Relaxed structures from a DFT study of interstitial H at the metastable form of the Σ5 (310)[001] symmetric tilt grain boundary in θ-CuAl2

They can include metastable forms and reference structures, such as a clean host or a free molecule. Learned potentials proposed many of the starting structures, and made any amorphous part.

A periodic cell (Al112Cu56H), relaxed in r2SCAN with the first 24 atoms held:
169
Lattice="9.5995 0 0 -2.3999 9.4891 0 0 0 26.8257" pbc="T T T"
Al 3.6 2.923 0.104
Al 8.4 2.923 0.104
Al -1.199 8.609 0.603
Al 3.6 8.609 0.603
Al 1.2 2.203 1.254
Al 6 2.203 1.254
Cu 0.021 4.552 1.333
Cu 2.38 4.552 1.333
Cu 4.82 4.552 1.333
Cu 7.179 4.552 1.333
Al 3.6 0.436 1.421
Al 8.4 0.436 1.421
Al 1.2 6.786 1.358
Al 6 6.786 1.358
Al 1.2 6.831 25.486
Al 6 6.831 25.486
Al 1.2 3.562 25.773
Al 6 3.562 25.773
Cu 0.025 1.041 26.032
Cu 2.376 1.041 26.032
Cu 4.824 1.041 26.032
Cu 7.175 1.041 26.032
Al -1.199 5.928 26.422
Al 3.6 5.928 26.422
Al 3.589 2.86 2.872
Al 8.389 2.861 2.872
Al -1.202 6.095 2.887
Al 3.597 6.095 2.888
Cu -0.005 8.315 2.971
Cu 2.395 8.31 2.975
Cu 4.795 8.315 2.971
Cu 7.195 8.31 2.976
Al 1.186 0.971 3.523
Al 5.986 0.971 3.522
Al 1.191 4.266 3.55
Al 5.99 4.265 3.551
Al 1.185 6.718 4.634
Al 5.983 6.718 4.634
Al 3.588 0.323 4.71
Al 8.386 0.324 4.711
Cu -0.021 2.595 5.052
Cu 2.383 2.59 5.054
Cu 4.778 2.595 5.053
Cu 7.183 2.59 5.053
Al -1.221 4.84 5.296
Al 3.579 4.84 5.297
Al -1.214 8.021 5.276
Al 3.585 8.021 5.277
Al 1.169 0.929 6.541
Al 5.969 0.928 6.541
Al 1.174 4.171 6.659
Al 5.975 4.171 6.658
Cu -0.028 6.399 6.899
Cu 2.371 6.404 6.898
Cu 4.771 6.399 6.899
Cu 7.171 6.405 6.895
Al 1.166 8.635 7.128
Al 5.965 8.635 7.129
Al 3.571 2.356 7.272
Al 8.37 2.356 7.27
Al 3.562 4.766 8.487
Al 8.361 4.765 8.486
Al -1.236 7.984 8.469
Al 3.564 7.983 8.471
Cu -0.044 0.703 8.762
Cu 2.369 0.704 8.759
Cu 4.757 0.701 8.761
Cu 7.169 0.705 8.759
Al 5.962 2.949 9.05
Al 1.159 2.95 9.051
Al 1.164 6.112 9.153
Al 5.966 6.109 9.15
Al 1.163 8.541 10.341
Al 5.964 8.539 10.337
Al 3.556 2.195 10.451
Al 8.355 2.188 10.465
Cu -0.052 4.466 10.746
Cu 2.362 4.463 10.747
Cu 4.747 4.466 10.746
Cu 7.162 4.461 10.745
Al -1.239 6.785 10.827
Al 3.562 6.787 10.836
Al 5.963 0.349 10.918
Al 1.162 0.351 10.918
Al 1.148 2.663 12.076
Al 5.941 2.663 12.071
Al 1.164 5.892 12.386
Al 5.957 5.889 12.385
Cu -0.009 8.473 12.61
Cu 2.339 8.473 12.612
Cu 4.79 8.462 12.602
Cu 7.139 8.465 12.61
Al 3.546 3.608 12.989
Al 8.346 3.583 12.989
Al -1.236 6.597 13.509
Al 3.561 6.599 13.521
Al 3.576 0.914 13.995
Al 8.372 0.898 13.992
Cu -0.022 4.958 14.719
Cu 7.148 4.962 14.723
Al 1.158 7.32 14.659
Al 5.964 7.316 14.654
Al 1.137 2.723 14.768
Al 6.005 2.719 14.761
Cu 2.336 4.979 14.761
Cu 4.791 4.975 14.754
Al -1.229 9.073 14.821
Al 3.565 9.078 14.82
Al 3.575 3.294 16.05
Al 8.369 3.409 16.291
Al -1.227 6.653 16.279
Al 3.576 6.678 16.278
Cu -0.032 1.177 16.377
Cu 2.366 1.181 16.398
Cu 4.782 1.189 16.403
Cu 7.178 1.178 16.376
Al 1.176 8.529 16.942
Al 5.976 8.524 16.935
Al 1.113 5.236 16.961
Al 6.022 5.25 16.959
H 3.506 4.014 17.52
Al 6.028 2.786 18.048
Al 1.127 2.768 18.056
Al -1.228 9.18 18.131
Al 3.578 9.173 18.125
Cu -0.027 6.92 18.475
Cu 2.376 6.9 18.46
Cu 4.784 6.912 18.464
Cu 7.189 6.922 18.474
Al 3.58 1.46 18.701
Al 8.377 1.468 18.695
Al 8.384 4.654 18.713
Al 3.601 4.787 18.959
Al 1.193 8.565 19.966
Al 5.989 8.573 19.964
Al 1.143 5.321 20.073
Al 6.036 5.327 20.084
Cu -0.015 3.084 20.333
Cu 2.385 3.088 20.308
Cu 4.798 3.082 20.306
Cu 7.196 3.09 20.332
Al 1.195 0.858 20.552
Al 5.999 0.855 20.55
Al -1.207 7.147 20.697
Al 3.589 7.153 20.699
Al 3.595 1.509 21.884
Al 8.394 1.504 21.896
Al 3.603 4.729 21.918
Al 8.401 4.732 21.913
Cu -0.009 8.792 22.186
Cu 2.402 8.791 22.189
Cu 4.791 8.788 22.183
Cu 7.205 8.795 22.186
Al 1.195 6.542 22.465
Al 6.005 6.545 22.47
Al 1.2 3.386 22.573
Al 5.995 3.383 22.573
Al 1.199 0.954 23.763
Al 5.999 0.952 23.762
Al -1.197 7.299 23.874
Al 3.602 7.303 23.878
Al 3.603 2.711 24.242
Al 8.404 2.711 24.247
Cu -0.005 5.031 24.174
Cu 2.409 5.03 24.169
Cu 4.796 5.032 24.171
Cu 7.211 5.029 24.173
Al 1.198 9.152 24.345
Al 5.998 9.152 24.344

A periodic cell (Al112Cu56H), relaxed in r2SCAN with the first 24 atoms held:
169
Lattice="9.5995 0 0 -2.3999 9.4891 0 0 0 26.8257" pbc="T T T"
Al 3.6 2.923 0.104
Al 8.4 2.923 0.104
Al -1.199 8.609 0.603
Al 3.6 8.609 0.603
Al 1.2 2.203 1.254
Al 6 2.203 1.254
Cu 0.021 4.552 1.333
Cu 2.38 4.552 1.333
Cu 4.82 4.552 1.333
Cu 7.179 4.552 1.333
Al 3.6 0.436 1.421
Al 8.4 0.436 1.421
Al 1.2 6.786 1.358
Al 6 6.786 1.358
Al 1.2 6.831 25.486
Al 6 6.831 25.486
Al 1.2 3.562 25.773
Al 6 3.562 25.773
Cu 0.025 1.041 26.032
Cu 2.376 1.041 26.032
Cu 4.824 1.041 26.032
Cu 7.175 1.041 26.032
Al -1.199 5.928 26.422
Al 3.6 5.928 26.422
Al 3.59 2.818 2.87
Al 8.389 2.819 2.869
Al -1.204 6.022 2.929
Al 3.596 6.023 2.93
Cu -0.003 8.233 2.981
Cu 2.394 8.232 2.986
Cu 4.796 8.236 2.979
Cu 7.195 8.233 2.978
Al 1.186 0.87 3.474
Al 5.985 0.873 3.474
Al 1.19 4.142 3.559
Al 5.989 4.146 3.559
Al 3.586 0.176 4.719
Al 8.388 0.177 4.712
Al 1.185 6.577 4.662
Al 5.984 6.584 4.656
Cu -0.022 2.423 5.048
Cu 2.381 2.419 5.048
Cu 4.778 2.427 5.05
Cu 7.181 2.423 5.053
Al 3.579 4.658 5.295
Al 8.385 4.654 5.295
Al -1.213 7.802 5.299
Al 3.586 7.804 5.303
Al 1.17 0.697 6.524
Al 5.964 0.703 6.522
Al 1.179 3.898 6.705
Al 5.974 3.906 6.7
Cu 7.169 6.114 6.943
Cu -0.017 6.107 6.967
Cu 2.37 6.115 6.961
Cu 4.775 6.114 6.965
Al 1.165 8.343 7.079
Al 5.966 8.345 7.069
Al 3.563 2.011 7.245
Al 8.369 2.02 7.249
Al 3.57 4.372 8.491
Al 8.392 4.388 8.5
Al -1.249 7.62 8.51
Al 3.559 7.636 8.523
Cu -0.069 0.34 8.717
Cu 2.382 0.329 8.742
Cu 7.186 0.342 8.72
Cu 4.732 0.353 8.724
Al 1.173 2.491 9.069
Al 5.969 2.502 9.062
Al 6.005 5.645 9.226
Al 1.189 5.694 9.273
Al 1.131 8.145 10.572
Al 3.697 6.108 10.717
Al -1.286 9.248 10.71
Al 3.566 9.289 10.706
Al 3.549 1.547 10.787
Al 8.351 1.516 10.77
Cu -0.044 3.856 10.761
Cu 2.372 3.873 10.767
Cu 4.76 3.859 10.781
Cu 7.167 3.862 10.771
Al -1.223 6.117 10.762
Al 5.939 7.998 10.815
H 2.543 6.646 11.912
Al 5.982 5.515 12.331
Al 1.149 2.252 12.368
Al 5.95 2.257 12.378
Al 1.124 5.398 12.372
Cu 9.523 -0.001 12.747
Cu -0.019 9.464 12.714
Cu 2.322 9.47 12.725
Cu 4.772 9.479 12.744
Al 3.543 3.947 13.034
Al 8.334 3.97 13.021
Al -1.249 7.262 13.093
Al 3.593 7.309 13.2
Al 3.555 1.556 14.29
Al 8.35 1.575 14.298
Al 1.147 7.866 14.388
Al 5.983 7.873 14.407
Cu -0.046 5.569 14.597
Cu 2.349 5.56 14.609
Cu 4.752 5.565 14.582
Cu 7.147 5.571 14.596
Al 1.155 3.301 14.879
Al 5.953 3.311 14.89
Al 1.163 0.105 14.964
Al 5.953 0.116 14.976
Al 3.551 3.958 16.231
Al 8.351 3.962 16.23
Al -1.233 7.153 16.177
Al 3.568 7.155 16.182
Cu -0.034 1.708 16.515
Cu 2.361 1.693 16.514
Cu 4.762 1.706 16.515
Cu 7.162 1.695 16.52
Al 1.161 5.694 16.844
Al 5.959 5.696 16.837
Al 1.169 8.928 16.83
Al 5.975 8.935 16.844
Al 1.172 0.061 18.123
Al 5.965 0.064 18.127
Al 1.179 3.28 18.089
Al 5.976 3.283 18.086
Cu -0.025 7.28 18.407
Cu 2.378 7.273 18.407
Cu 4.775 7.279 18.407
Cu 7.179 7.269 18.408
Al 3.575 1.828 18.748
Al 8.374 1.831 18.747
Al -1.216 5.012 18.702
Al 3.584 5.013 18.701
Al 1.189 8.877 19.937
Al 5.989 8.876 19.936
Al 1.182 5.654 20.015
Al 5.98 5.654 20.017
Cu -0.011 3.402 20.33
Cu 2.387 3.409 20.333
Cu 4.788 3.402 20.328
Cu 7.187 3.409 20.333
Al 1.196 1.135 20.576
Al 5.994 1.136 20.58
Al -1.213 7.38 20.636
Al 3.586 7.381 20.636
Al 3.593 1.722 21.86
Al 8.393 1.723 21.86
Al -1.201 4.973 21.923
Al 3.599 4.973 21.922
Cu -0.008 8.973 22.161
Cu 2.402 8.978 22.162
Cu 4.792 8.974 22.16
Cu 7.202 8.977 22.16
Al 1.201 6.711 22.488
Al 5.998 6.712 22.489
Al 1.194 3.52 22.574
Al 5.992 3.521 22.573
Al 1.201 1.072 23.763
Al 6 1.073 23.763
Al -1.201 7.422 23.866
Al 3.599 7.425 23.872
Cu -0.007 5.114 24.168
Cu 2.408 5.11 24.17
Cu 4.792 5.113 24.169
Cu 7.208 5.11 24.169
Al 3.603 2.795 24.256
Al 8.402 2.795 24.256
Al 1.199 9.182 24.332
Al 5.999 9.181 24.332

A periodic cell (Al112Cu56H), relaxed in r2SCAN with the first 24 atoms held:
169
Lattice="9.5995 0 0 -2.3999 9.4891 0 0 0 26.8257" pbc="T T T"
Al 3.6 2.923 0.104
Al 8.4 2.923 0.104
Al -1.199 8.609 0.603
Al 3.6 8.609 0.603
Al 1.2 2.203 1.254
Al 6 2.203 1.254
Cu 0.021 4.552 1.333
Cu 2.38 4.552 1.333
Cu 4.82 4.552 1.333
Cu 7.179 4.552 1.333
Al 3.6 0.436 1.421
Al 8.4 0.436 1.421
Al 1.2 6.786 1.358
Al 6 6.786 1.358
Al 1.2 6.831 25.486
Al 6 6.831 25.486
Al 1.2 3.562 25.773
Al 6 3.562 25.773
Cu 0.025 1.041 26.032
Cu 2.376 1.041 26.032
Cu 4.824 1.041 26.032
Cu 7.175 1.041 26.032
Al -1.199 5.928 26.422
Al 3.6 5.928 26.422
Al 3.589 2.865 2.873
Al 8.386 2.864 2.873
Al -1.201 6.103 2.881
Al 3.597 6.103 2.884
Cu -0.005 8.323 2.966
Cu 2.396 8.319 2.978
Cu 4.793 8.324 2.977
Cu 7.193 8.315 2.974
Al 1.185 0.978 3.526
Al 5.985 0.985 3.524
Al 1.19 4.282 3.548
Al 5.987 4.276 3.551
Al 1.189 6.734 4.626
Al 5.977 6.731 4.633
Al 3.586 0.339 4.711
Al 8.386 0.336 4.712
Cu -0.024 2.611 5.048
Cu 2.383 2.61 5.05
Cu 4.777 2.609 5.057
Cu 7.178 2.601 5.057
Al -1.228 4.856 5.288
Al 3.584 4.864 5.294
Al -1.216 8.036 5.263
Al 3.585 8.056 5.287
Al 1.167 0.944 6.525
Al 5.967 0.963 6.576
Al 1.174 4.211 6.626
Al 5.973 4.192 6.658
Cu -0.03 6.43 6.879
Cu 2.372 6.44 6.889
Cu 4.772 6.428 6.903
Cu 7.168 6.428 6.889
Al 1.174 8.668 7.139
Al 5.954 8.667 7.136
Al 3.569 2.376 7.265
Al 8.37 2.374 7.264
Al 3.56 4.798 8.471
Al 8.361 4.797 8.468
Al -1.235 8.009 8.451
Al 3.561 8.022 8.461
Cu -0.041 0.715 8.74
Cu 2.361 0.724 8.736
Cu 4.754 0.759 8.825
Cu 7.165 0.756 8.824
Al 1.163 2.998 8.982
Al 5.957 3.006 9.055
Al 5.969 6.146 9.143
Al 1.159 6.158 9.125
Al 3.492 2.304 10.341
Al 8.421 2.315 10.324
Al 1.156 8.577 10.351
Al 5.962 8.578 10.354
Cu -0.041 4.516 10.719
Cu 2.35 4.51 10.721
Cu 4.738 4.502 10.747
Cu 7.171 4.496 10.75
Al -1.191 6.819 10.811
Al 3.511 6.811 10.809
Al 1.166 0.316 10.897
Al 5.948 0.294 10.932
H 5.984 1.555 12.009
Al 1.144 2.64 11.968
Al 5.961 6.165 12.159
Al 5.942 3.162 12.405
Al 1.155 5.883 12.393
Cu -0.018 8.436 12.618
Cu 2.329 8.409 12.632
Cu 4.781 8.448 12.641
Cu 7.142 8.48 12.634
Al 3.405 3.505 13.002
Al 8.485 3.522 13.006
Al -1.252 6.546 13.498
Al 3.569 6.524 13.499
Al 3.573 0.836 14.057
Al 8.36 0.853 14.067
Al 5.954 7.21 14.65
Al 1.161 2.669 14.729
Cu -0.02 4.925 14.749
Cu 4.777 4.852 14.691
Cu 7.144 4.88 14.703
Al 1.16 7.266 14.673
Cu 2.342 4.913 14.758
Al -1.24 9.02 14.846
Al 3.566 9.011 14.858
Al 5.979 2.691 15.014
Al 3.546 3.37 16.334
Al 8.392 3.371 16.33
Al -1.229 6.597 16.279
Al 3.575 6.582 16.282
Cu 2.365 1.147 16.39
Cu 4.76 1.124 16.44
Cu 7.182 1.115 16.442
Cu -0.024 1.15 16.396
Al 5.966 5.177 16.941
Al 1.169 8.479 16.948
Al 5.978 8.464 16.917
Al 1.167 5.198 16.971
Al 1.178 2.745 18.06
Al 5.98 2.737 18.073
Al -1.232 9.132 18.13
Al 3.579 9.116 18.153
Cu -0.025 6.873 18.478
Cu 2.382 6.863 18.475
Cu 4.78 6.856 18.463
Cu 7.181 6.856 18.46
Al 3.571 1.438 18.714
Al 8.386 1.434 18.715
Al 3.584 4.621 18.72
Al 8.384 4.622 18.718
Al 1.192 8.528 19.969
Al 5.992 8.522 19.962
Al 1.184 5.291 20.078
Al 5.983 5.291 20.08
Cu -0.009 3.062 20.322
Cu 2.39 3.068 20.327
Cu 4.791 3.061 20.323
Cu 7.19 3.067 20.327
Al 1.197 0.832 20.547
Al 5.997 0.83 20.554
Al -1.213 7.117 20.692
Al 3.593 7.119 20.69
Al 3.594 1.486 21.895
Al 8.396 1.485 21.894
Al 3.602 4.711 21.907
Al 8.399 4.71 21.907
Cu -0.008 8.769 22.185
Cu 2.405 8.771 22.191
Cu 4.792 8.767 22.185
Cu 7.204 8.772 22.185
Al 1.2 6.524 22.464
Al 6 6.523 22.461
Al 1.196 3.368 22.577
Al 5.997 3.372 22.577
Al 1.2 0.938 23.762
Al 6 0.939 23.761
Al -1.198 7.285 23.874
Al 3.605 7.285 23.876
Al 3.605 2.704 24.243
Al 8.403 2.702 24.244
Cu -0.004 5.022 24.172
Cu 2.41 5.021 24.171
Cu 4.795 5.023 24.172
Cu 7.21 5.021 24.171
Al 1.198 9.15 24.346
Al 5.998 9.148 24.343

A slab (Al112Cu56H), relaxed in r2SCAN with the first 24 atoms held:
169
Lattice="9.5995 0 0 -2.3999 9.4891 0 0 0 39.15" pbc="T T F"
Al 1.202 6.825 18.48
Al 6.001 6.825 18.48
Al 1.202 3.579 18.765
Al 6.001 3.579 18.765
Cu 0.028 1.049 19.015
Cu 2.376 1.049 19.015
Cu 4.827 1.049 19.015
Cu 7.175 1.049 19.015
Al -1.198 5.928 19.406
Al 3.602 5.928 19.406
Al 3.602 2.924 19.927
Al 8.401 2.924 19.927
Al -1.198 8.62 20.423
Al 3.602 8.62 20.423
Al 1.202 2.212 21.069
Al 6.001 2.212 21.069
Al 3.602 0.432 21.234
Al 8.401 0.432 21.234
Cu 0.023 4.559 21.152
Cu 2.381 4.559 21.152
Cu 4.822 4.559 21.152
Cu 7.181 4.559 21.152
Al 1.202 6.794 21.172
Al 6.001 6.794 21.172
Al -1.212 6.896 6.514
Al 3.588 6.895 6.512
Al 1.188 7.231 7.512
Al 5.986 7.231 7.511
Cu -0.012 5.014 7.654
Cu 2.389 5.014 7.65
Cu 4.788 5.014 7.654
Cu 7.188 5.015 7.651
Al 1.188 2.912 8.124
Al 5.988 2.911 8.122
Al -1.2 8.997 8.102
Al 3.599 8.997 8.101
Al 3.589 3.433 9.23
Al 8.388 3.433 9.231
Al -1.211 6.538 9.286
Al 3.59 6.538 9.285
Cu -0.006 1.214 9.485
Cu 2.389 1.217 9.485
Cu 4.794 1.214 9.485
Cu 7.189 1.216 9.484
Al 1.191 8.522 9.841
Al 5.991 8.521 9.841
Al 1.192 5.283 9.906
Al 5.992 5.282 9.906
Al 1.19 2.846 11.063
Al 5.99 2.846 11.063
Al -1.211 9.163 11.144
Al 3.589 9.163 11.143
Cu -0.008 6.918 11.446
Cu 2.392 6.917 11.448
Cu 4.792 6.918 11.446
Cu 7.192 6.917 11.448
Al 3.594 4.65 11.648
Al 8.394 4.65 11.648
Al 3.594 1.508 11.716
Al 8.392 1.508 11.716
Al 1.193 8.573 12.939
Al 5.993 8.573 12.939
Al 1.189 5.341 13.036
Al 5.989 5.341 13.037
Cu -0.007 3.112 13.312
Cu 2.388 3.114 13.309
Cu 4.793 3.112 13.312
Cu 7.188 3.113 13.309
Al 1.194 0.872 13.553
Al 5.993 0.871 13.551
Al -1.203 7.141 13.666
Al 3.597 7.141 13.666
Al 3.588 1.518 14.885
Al 8.388 1.518 14.885
Al 3.595 4.733 14.897
Al 8.395 4.733 14.898
Cu -0.01 8.789 15.168
Cu 2.402 8.789 15.166
Cu 4.79 8.789 15.167
Cu 7.202 8.789 15.167
Al 1.2 6.547 15.448
Al 5.998 6.547 15.449
Al 1.198 3.381 15.56
Al 5.999 3.381 15.561
Al 1.2 0.956 16.745
Al 6 0.955 16.746
Al -1.203 7.305 16.874
Al 3.597 7.305 16.875
Cu -0.005 5.032 17.146
Cu 2.407 5.032 17.148
Cu 4.794 5.032 17.146
Cu 7.207 5.032 17.149
Al 3.607 2.717 17.241
Al 8.403 2.717 17.242
Al 1.201 9.153 17.33
Al 6 9.153 17.33
Al 3.599 2.854 22.686
Al 8.403 2.854 22.685
Al -1.194 6.098 22.707
Al 3.604 6.099 22.706
Cu 0.001 8.316 22.801
Cu 2.401 8.314 22.798
Cu 4.802 8.315 22.799
Cu 7.201 8.314 22.802
Al 1.199 0.98 23.333
Al 5.998 0.979 23.332
Al 1.198 4.266 23.367
Al 5.997 4.267 23.365
Al 3.6 0.328 24.544
Al 8.399 0.33 24.543
Al 1.202 6.724 24.462
Al 6.001 6.724 24.464
Cu -0.003 2.593 24.872
Cu 2.401 2.595 24.872
Cu 4.799 2.594 24.869
Cu 7.199 2.597 24.869
Al -1.205 4.848 25.119
Al 3.595 4.848 25.116
Al -1.2 8.042 25.111
Al 3.598 8.042 25.104
Al 1.206 0.947 26.386
Al 6.003 0.942 26.381
Al 1.199 4.166 26.494
Al 5.995 4.169 26.49
Cu 0.002 6.419 26.718
Cu 2.4 6.422 26.718
Cu 4.796 6.42 26.716
Cu 7.195 6.42 26.724
Al 1.196 8.653 26.963
Al 6.001 8.653 26.961
Al 3.6 2.34 27.087
Al 8.405 2.342 27.088
Al -1.198 4.774 28.266
Al 3.601 4.77 28.263
Al -1.195 7.959 28.351
Al 3.604 7.968 28.356
Cu 0.007 0.693 28.619
Cu 2.402 0.695 28.622
Cu 4.803 0.709 28.601
Cu 7.204 0.707 28.598
Al 1.202 2.947 28.88
Al 6 2.95 28.879
Al 1.197 6.136 28.965
Al 5.998 6.134 28.968
Al 3.601 2.292 30.154
Al 8.403 2.288 30.151
Al 1.251 8.564 30.164
Al 5.961 8.563 30.164
Cu -0.001 4.502 30.512
Cu 2.407 4.511 30.516
Cu 4.795 4.508 30.52
Cu 7.204 4.5 30.515
Al 6.004 0.365 30.836
Al -1.199 6.732 30.778
Al 3.602 6.765 30.774
Al 1.202 0.354 30.855
Al 1.207 6.15 31.943
Al 5.998 6.148 31.945
Al 1.205 2.792 31.995
Al 6.005 2.779 31.99
Cu 0.012 8.258 32.349
Cu 7.193 8.257 32.35
Al 3.545 0.958 32.53
Al 8.465 0.959 32.53
Cu 2.406 8.283 32.463
Cu 4.801 8.285 32.463
Al 3.607 3.654 32.623
Al 8.401 3.66 32.617
H 3.604 8.329 33.573

A slab (Al112Cu56H), relaxed in r2SCAN with the first 24 atoms held:
169
Lattice="9.5995 0 0 -2.3999 9.4891 0 0 0 39.15" pbc="T T F"
Al 1.202 6.825 18.48
Al 6.001 6.825 18.48
Al 1.202 3.579 18.765
Al 6.001 3.579 18.765
Cu 0.028 1.049 19.015
Cu 2.376 1.049 19.015
Cu 4.827 1.049 19.015
Cu 7.175 1.049 19.015
Al -1.198 5.928 19.406
Al 3.602 5.928 19.406
Al 3.602 2.924 19.927
Al 8.401 2.924 19.927
Al -1.198 8.62 20.423
Al 3.602 8.62 20.423
Al 1.202 2.212 21.069
Al 6.001 2.212 21.069
Al 3.602 0.432 21.234
Al 8.401 0.432 21.234
Cu 0.023 4.559 21.152
Cu 2.381 4.559 21.152
Cu 4.822 4.559 21.152
Cu 7.181 4.559 21.152
Al 1.202 6.794 21.172
Al 6.001 6.794 21.172
Al -1.21 6.895 6.513
Al 3.589 6.895 6.513
Al 1.189 7.231 7.511
Al 5.988 7.231 7.511
Cu -0.01 5.014 7.654
Cu 2.39 5.014 7.65
Cu 4.79 5.014 7.653
Cu 7.19 5.014 7.651
Al 1.19 2.911 8.122
Al 5.99 2.911 8.122
Al -1.198 8.997 8.101
Al 3.602 8.996 8.102
Al 3.59 3.432 9.23
Al 8.39 3.432 9.231
Al -1.209 6.537 9.286
Al 3.59 6.536 9.286
Cu -0.004 1.214 9.485
Cu 2.391 1.216 9.485
Cu 4.795 1.214 9.484
Cu 7.19 1.216 9.485
Al 1.193 8.521 9.841
Al 5.993 8.521 9.841
Al 1.193 5.282 9.906
Al 5.993 5.282 9.906
Al 1.191 2.845 11.063
Al 5.991 2.845 11.063
Al -1.209 9.162 11.144
Al 3.59 9.162 11.143
Cu -0.007 6.917 11.446
Cu 2.393 6.917 11.447
Cu 4.793 6.917 11.446
Cu 7.193 6.916 11.448
Al 3.595 4.649 11.647
Al 8.395 4.649 11.648
Al 3.594 1.508 11.715
Al 8.394 1.508 11.715
Al 1.194 8.573 12.939
Al 5.994 8.573 12.938
Al 1.191 5.34 13.037
Al 5.991 5.34 13.037
Cu -0.006 3.111 13.312
Cu 2.389 3.113 13.31
Cu 4.794 3.111 13.312
Cu 7.189 3.112 13.31
Al 1.195 0.871 13.553
Al 5.994 0.871 13.552
Al -1.203 7.14 13.666
Al 3.597 7.14 13.665
Al 3.59 1.518 14.885
Al 8.39 1.517 14.885
Al 3.595 4.732 14.897
Al 8.395 4.731 14.898
Cu -0.009 8.787 15.167
Cu 2.403 8.788 15.167
Cu 4.791 8.788 15.167
Cu 7.203 8.788 15.167
Al 1.201 6.546 15.449
Al 6.001 6.545 15.448
Al 1.2 3.38 15.56
Al 5.999 3.38 15.56
Al 1.201 0.955 16.745
Al 6.001 0.954 16.745
Al -1.202 7.304 16.875
Al 3.598 7.304 16.873
Cu -0.004 5.031 17.146
Cu 2.408 5.032 17.148
Cu 4.795 5.031 17.145
Cu 7.208 5.031 17.149
Al 3.606 2.716 17.242
Al 8.406 2.716 17.242
Al 1.201 9.153 17.33
Al 6 9.153 17.33
Al 3.603 2.857 22.685
Al 8.401 2.855 22.687
Al -1.194 6.099 22.707
Al 3.607 6.098 22.707
Cu 0.004 8.315 22.797
Cu 2.405 8.316 22.793
Cu 4.804 8.317 22.808
Cu 7.203 8.315 22.8
Al 1.201 0.982 23.333
Al 6.003 0.985 23.335
Al 1.2 4.269 23.366
Al 5.999 4.271 23.367
Al 3.603 0.333 24.534
Al 8.406 0.333 24.545
Al 1.205 6.725 24.46
Al 6.003 6.722 24.47
Cu 0.001 2.599 24.877
Cu 2.403 2.599 24.867
Cu 4.802 2.602 24.872
Cu 7.204 2.601 24.872
Al -1.201 4.856 25.116
Al 3.603 4.855 25.116
Al -1.196 8.034 25.105
Al 3.598 8.046 25.104
Al 1.207 0.939 26.377
Al 6.01 0.947 26.383
Al 1.204 4.179 26.486
Al 6.002 4.177 26.498
Cu 0.002 6.416 26.728
Cu 2.402 6.431 26.707
Cu 4.802 6.432 26.731
Cu 7.206 6.424 26.735
Al 1.206 8.655 26.96
Al 6.011 8.661 26.974
Al 3.605 2.347 27.082
Al 8.407 2.354 27.096
Al -1.197 4.774 28.302
Al 3.599 4.778 28.255
Al -1.182 7.946 28.406
Al 3.6 7.977 28.362
Cu 0.016 0.705 28.605
Cu 2.41 0.697 28.578
Cu 4.817 0.725 28.595
Cu 7.204 0.72 28.616
Al 1.196 2.946 28.872
Al 6.001 2.963 28.904
Al 1.191 6.139 28.975
Al 6.005 6.115 28.978
Al 1.249 8.587 30.122
Al 6.01 8.576 30.123
Al 3.602 2.274 30.169
Al 8.402 2.265 30.185
Cu 2.391 4.503 30.447
Cu 4.771 4.522 30.536
Cu 0.015 4.501 30.6
Cu 7.204 4.486 30.55
Al 1.251 0.294 30.833
Al 3.567 6.762 30.765
Al 6 0.485 30.897
Al -1.119 6.696 30.863
Al 1.226 2.698 31.91
Al 5.995 6.157 31.946
Al 5.864 2.903 32.132
Al 1.371 6.01 32.236
Cu 2.418 8.333 32.338
Cu 4.83 8.298 32.322
Cu 0.079 8.233 32.376
Cu 7.233 8.232 32.357
Al 8.505 0.914 32.559
Al 3.565 1.044 32.58
Al 8.389 3.586 32.643
Al 3.441 3.941 32.68
H 2.465 5.179 33.491
